Relaxed surfaces of CuNiSc4S8 (F-43m)

Miller indices refer to the conventional cell with roughly a = 10.3 Å. A slab's termination, or an adsorbate's site, needn't be the most stable one. Unless it was free, the lattice is the bulk crystal's, which may come from another functional.

A (100) slab (2 Cu, 2 Ni, 16 S and 8 Sc atoms, net moment 4.2 μB), relaxed in r2SCAN with the first 14 atoms held:
28
Lattice="7.3235 0 0 0 7.3811 0 0 0 24.0533" pbc="T T F"
Ni 0 3.612 10.089
S 3.662 1.766 11.315
S 3.662 5.537 11.324
Sc 1.855 7.335 11.339
Sc 5.468 7.335 11.339
S 0 1.73 11.405
S 0 5.531 11.353
Cu 3.662 3.641 12.649
S 1.813 7.33 13.927
S 5.511 7.33 13.927
Sc 0 1.795 13.973
S 1.785 3.628 13.979
S 5.538 3.628 13.979
Sc 0 5.457 13.959
S 1.842 3.663 8.669
S 5.481 3.663 8.669
S 1.989 7.329 8.7
S 5.335 7.329 8.7
Sc 3.662 1.916 8.901
Sc 3.662 5.388 8.892
Cu 0 6.533 9.214
Ni 3.662 7.322 15.39
Sc 1.818 3.639 16.419
Sc 5.505 3.639 16.419
S 0 1.92 16.527
S 0 5.367 16.488
S 3.662 1.862 16.553
S 3.662 5.415 16.57

A (100) slab (4 Cu, 4 Ni, 32 S and 16 Sc atoms, net moment 9.8 μB), relaxed in r2SCAN with the first 26 atoms held:
56
Lattice="7.3811 0 0 0 14.6471 0 0 0 25.2972" pbc="T T F"
S 3.697 1.849 11.287
S 7.376 1.877 11.34
Sc 1.823 3.662 11.32
Sc 5.543 3.662 11.334
S 7.376 5.447 11.34
S 3.697 5.475 11.287
S 3.697 9.172 11.287
S 7.376 9.2 11.34
Sc 1.823 10.985 11.32
Sc 5.543 10.985 11.334
S 3.697 12.798 11.287
S 7.376 12.77 11.34
Ni 3.612 0 12.649
Ni 3.612 7.324 12.649
S 5.531 0 13.912
Sc 7.335 1.855 13.898
S 1.766 3.662 13.874
S 5.537 3.662 13.883
Sc 7.335 5.468 13.898
S 5.531 7.324 13.912
Sc 7.335 9.179 13.898
S 1.766 10.985 13.874
S 5.537 10.985 13.883
Sc 7.335 12.792 13.898
S 1.73 0 13.964
S 1.73 7.324 13.964
S 5.459 7.372 8.541
S 5.459 14.598 8.541
S 1.919 7.378 8.557
S 1.919 14.593 8.557
S 2.06 3.662 8.7
S 5.308 3.662 8.706
Sc 3.696 9.19 8.821
S 1.965 10.985 8.773
S 5.419 10.985 8.768
Sc 3.696 12.78 8.821
Sc 3.688 1.622 8.86
Sc 3.688 5.701 8.86
Ni 7.374 3.662 9.378
Cu 7.375 7.592 9.674
Cu 7.375 14.378 9.674
Cu 3.591 10.985 15.401
Cu 3.139 3.662 15.638
Ni 5.686 3.662 16.22
Sc 5.432 0.008 16.367
Sc 1.82 0.07 16.407
Sc 1.82 7.253 16.407
Sc 5.432 7.316 16.367
S 7.212 1.882 16.469
S 7.212 5.441 16.469
S 7.343 8.896 16.502
S 7.343 13.075 16.502
S 3.587 9.013 16.551
S 3.587 12.957 16.551
S 3.712 1.851 16.812
S 3.712 5.472 16.812

A (310) slab (7 Cu, 7 Ni, 56 S and 28 Sc atoms, net moment 13 μB), relaxed in r2SCAN with the first 36 atoms held:
98
Lattice="10.3978 0 0 0.1627 16.4781 0 0 0 26.4297" pbc="T T F"
S 3.926 0.824 11.542
Sc 6.595 9.039 11.547
S 9.154 9.041 11.522
Sc 6.514 0.822 11.591
S 9.073 0.843 11.604
Cu 5.245 4.94 11.564
S 4.008 9.079 11.575
Ni 7.885 13.128 11.589
S 6.558 3.248 12.404
S 1.322 3.315 12.37
Sc 9.113 3.274 12.391
Sc 3.981 11.539 12.378
S 6.549 11.455 12.419
S 1.432 11.558 12.368
Ni 2.564 1.583 13.229
Sc 1.355 5.755 13.231
S 3.914 5.776 13.244
S 9.166 5.757 13.182
Cu 10.485 9.873 13.204
Sc 1.437 13.972 13.187
S 3.996 13.974 13.162
S 9.247 14.012 13.215
S 6.509 0.013 14.008
S 1.4 8.181 14.044
Sc 3.955 8.207 14.031
S 6.562 8.248 14.01
Sc 9.221 16.472 14.018
S 1.391 16.389 14.059
Sc 6.514 2.427 14.827
S 9.073 2.43 14.802
S 4.008 10.69 14.822
Cu 5.326 14.807 14.844
S 3.926 2.467 14.855
Ni 7.804 6.517 14.869
Sc 6.595 10.688 14.871
S 9.154 10.709 14.884
S 1.719 4.127 7.378
S 6.342 4.953 7.503
Sc 3.969 5.235 7.942
S 1.698 2.187 8.175
S 3.968 7.61 8.222
S 9.063 7.453 8.284
S 4.409 15.703 8.288
Sc 6.569 7.321 8.427
S 9.089 14.446 8.49
Sc 6.817 15.737 8.645
S 1.224 10.106 8.862
S 6.676 9.801 9.012
S 6.538 1.696 9.095
Sc 3.994 1.549 9.202
Sc 9.187 9.712 9.178
Ni 6.823 4.066 9.621
S 9.096 12.705 9.709
Ni 2.489 8.404 9.822
Cu 4.706 10.375 9.799
S 9.159 4.133 9.945
S 3.874 12.409 9.895
S 3.954 3.97 10.008
Sc 1.299 4.071 9.956
Sc 1.383 12.285 10.055
Cu 9.829 15.754 10.148
S 1.404 6.501 10.684
S 6.638 6.536 10.75
Sc 9.222 6.591 10.712
S 1.449 14.753 10.704
Sc 3.974 14.791 10.739
S 6.579 14.844 10.861
S 6.472 4.855 15.591
S 1.356 4.986 15.718
Sc 3.877 4.963 15.673
Sc 9.268 13.148 15.694
S 1.452 13.23 15.744
S 6.69 13.206 15.663
Cu 9.743 3.956 16.27
Sc 1.32 7.453 16.352
S 4.037 15.778 16.406
S 3.819 7.344 16.512
S 9.231 15.602 16.473
Sc 1.367 15.662 16.471
Cu 4.696 9.363 16.597
Ni 2.515 11.328 16.605
S 9.017 6.982 16.736
Ni 6.9 15.647 16.799
Sc 3.949 1.73 17.194
Sc 9.176 10.027 17.229
S 6.495 1.533 17.316
S 6.665 9.937 17.399
S 1.205 9.634 17.544
Sc 6.69 3.957 17.8
S 8.995 5.234 17.949
Sc 6.597 12.42 17.983
S 4.277 4.038 18.131
S 9.086 12.28 18.126
S 1.625 1.121 18.193
S 3.993 12.157 18.188
Sc 4.032 14.53 18.483
S 6.406 14.781 18.923
S 1.801 15.681 19.043

A (311) slab (4 Cu, 4 Ni, 32 S and 16 Sc atoms, net moment 7.8 μB), relaxed in r2SCAN with the first 20 atoms held:
56
Lattice="7.3235 0 0 -3.6618 12.2832 0 0 0 28.1647" pbc="T T F"
Sc 3.662 1.1 12.111
S 1.849 2.811 12.874
S 5.475 2.811 12.874
S 0 8.975 12.881
S 3.662 8.958 12.905
Cu 0 6.697 13.279
Sc 3.662 4.463 13.698
Sc -1.806 10.598 13.656
Sc 1.806 10.598 13.656
Ni 0 2.158 14.072
S 0 12.25 14.401
S 1.877 6.122 14.479
S 5.447 6.122 14.479
S 3.662 12.179 14.467
Sc 3.662 7.787 15.234
S 0 3.362 16.029
S 3.662 3.379 16.005
S -1.849 9.498 15.998
S 1.849 9.498 15.998
Cu 3.662 1.101 16.403
Sc 0 3.598 7.689
S 1.75 5.055 8.177
S 5.574 5.055 8.177
Sc 0 6.662 9.224
S -1.76 8.391 9.648
S 1.76 8.391 9.648
S 0 2.259 9.654
S 3.662 2.302 9.888
Sc 1.888 3.918 10.543
Sc 5.435 3.918 10.543
Sc 0 9.88 10.617
Cu 0 0.297 10.722
Ni 3.662 7.887 10.806
S 3.662 5.601 11.326
S -1.738 11.654 11.304
S 1.738 11.654 11.304
S 0 5.48 11.356
Sc 1.815 4.996 16.813
Sc 5.509 4.996 16.813
Sc 3.662 11.272 16.814
Ni 0 8.93 17.298
S 0 6.74 17.401
S 1.76 0.634 17.528
S 5.563 0.634 17.528
S 3.662 6.565 17.528
Cu 3.662 8.652 17.901
Sc 0 2.323 18.469
S 1.843 3.937 19.141
S 5.481 3.937 19.141
S 0 10.165 19.143
S 3.662 10.276 19.277
Sc -1.781 11.908 19.758
Sc 1.781 11.908 19.758
Ni 3.662 3.017 19.912
S 0 1.03 20.63
S 3.662 1.027 20.845

A (111) slab (2 Cu, 2 Ni, 16 S and 8 Sc atoms, net moment 4.6 μB), relaxed in r2SCAN with the first 9 atoms held:
28
Lattice="7.3235 0 0 -3.6618 6.4087 0 0 0 26.9045" pbc="T T F"
Sc 3.662 0.008 11.966
Sc -1.806 3.231 11.958
Sc 1.806 3.231 11.958
S 3.662 4.217 13.437
S 0 4.311 13.414
S 1.849 1.13 13.467
S 5.475 1.13 13.467
Ni 3.662 6.385 14.195
Sc 3.662 2.171 14.992
S 3.593 0.114 7.423
S 5.368 3.25 7.427
Ni 4.451 1.697 8.491
Sc -0.313 4.487 8.874
Cu 7.178 0.122 10.33
S 0.003 2.332 10.364
S 1.689 5.28 10.389
S 3.663 2.15 10.545
S -1.888 5.393 10.533
Cu 0.001 4.341 15.693
S -0.001 0.104 16.394
S 3.662 0.071 16.597
S -1.843 3.264 16.569
S 1.843 3.264 16.571
Sc 1.848 1.16 17.933
Sc 5.477 1.16 17.933
Sc 3.662 4.329 17.911
S 3.662 2.233 19.34
S 0 0.064 19.377
